Relaxed crystal structures

LiNiCoO4 (Imma), relaxed in r2SCAN+U:
{"group": "Imma", "cell": {"a": 5.612, "b": 5.636, "c": 7.941}, "sites": [["Li", "4e", 0, 0.25, 0.1186], ["Co", "4b", 0, 0, 0.5], ["Ni", "4d", 0.25, 0.25, 0.75], ["O", "8h", 0, 0.9702, 0.2613], ["O", "8i", 0.2755, 0.25, 0.9842]]}

Li2NiTeO6 (Fdd2), relaxed in r2SCAN+U:
{"group": "Fdd2", "cell": {"a": 5.977, "b": 7.823, "c": 17.559}, "sites": [["Li", "8a", 0, 0, 0.082], ["Li", "8a", 0, 0, 0.9329], ["Ni", "8a", 0, 0, 0.5986], ["Te", "8a", 0, 0, 0.4355], ["O", "16b", 0.2094, 0.0054, 0.5181], ["O", "16b", -0.0141, 0.2436, 0.4184], ["O", "16b", -0.0085, 0.7612, 0.6121]]}

Li3Ni2Sc3O8 (F222), relaxed in r2SCAN+U:
{"group": "F222", "cell": {"a": 8.774, "b": 5.964, "c": 11.944}, "sites": [["Li", "4a", 0, 0, 0], ["Li", "8h", 0.25, 0.25, 0.1356], ["Sc", "4b", 0, 0, 0.5], ["Sc", "8h", 0.25, 0.25, 0.622], ["Ni", "8g", 0, 0, 0.2465], ["O", "8e", 0.2622, 0, 0], ["O", "8i", 0.25, 0.9928, 0.25], ["O", "16k", 0.9905, 0.2534, 0.1265]]}

Li3Ni2In3O8 (F222), relaxed in r2SCAN+U:
{"group": "F222", "cell": {"a": 8.826, "b": 6.096, "c": 12.298}, "sites": [["Li", "4a", 0, 0, 0], ["Li", "8h", 0.25, 0.25, 0.1382], ["In", "4b", 0, 0, 0.5], ["In", "8h", 0.25, 0.25, 0.6231], ["Ni", "8g", 0, 0, 0.2471], ["O", "8e", 0.2565, 0, 0], ["O", "8i", 0.25, 0.9986, 0.25], ["O", "16k", 0.9954, 0.2541, 0.1308]]}

Li3Ni2In3O8 (F222), relaxed in r2SCAN+U:
{"group": "F222", "cell": {"a": 8.526, "b": 6.252, "c": 12.438}, "sites": [["Li", "4a", 0, 0, 0], ["Li", "8h", 0.25, 0.25, 0.1066], ["In", "4b", 0, 0, 0.5], ["Ni", "8h", 0.25, 0.25, 0.621], ["In", "8g", 0, 0, 0.2444], ["O", "8e", 0.2533, 0, 0], ["O", "8i", 0.25, 0.9766, 0.25], ["O", "16k", 0.9962, 0.2547, 0.1274]]}

Li3Ni2In3O8 (C2), relaxed in r2SCAN+U:
{"group": "C2", "cell": {"a": 6.152, "b": 12.337, "c": 5.364, "beta": 125.96}, "sites": [["Li", "2a", 0, 0.006, 0], ["Li", "2b", 0, 0.6374, 0.5], ["Li", "2b", 0, 0.8889, 0.5], ["In", "2a", 0, 0.5133, 0], ["In", "2a", 0, 0.251, 0], ["In", "2b", 0, 0.3872, 0.5], ["Ni", "2a", 0, 0.7589, 0], ["Ni", "2b", 0, 0.1309, 0.5], ["O", "4c", 0.2525, 0.0094, 0.5095], ["O", "4c", 0.2427, 0.2557, 0.506], ["O", "4c", 0.2497, 0.1378, 0.9835], ["O", "4c", 0.749, 0.8798, 0.9996]]}

Li3Ni2In3O8 (F222), relaxed in r2SCAN:
{"group": "F222", "cell": {"a": 8.812, "b": 6.091, "c": 12.288}, "sites": [["Li", "4a", 0, 0, 0], ["Li", "8h", 0.25, 0.25, 0.1386], ["In", "4b", 0, 0, 0.5], ["In", "8h", 0.25, 0.25, 0.6233], ["Ni", "8g", 0, 0, 0.2472], ["O", "8e", 0.2563, 0, 0], ["O", "8i", 0.25, 0.9988, 0.25], ["O", "16k", 0.9957, 0.2541, 0.1313]]}
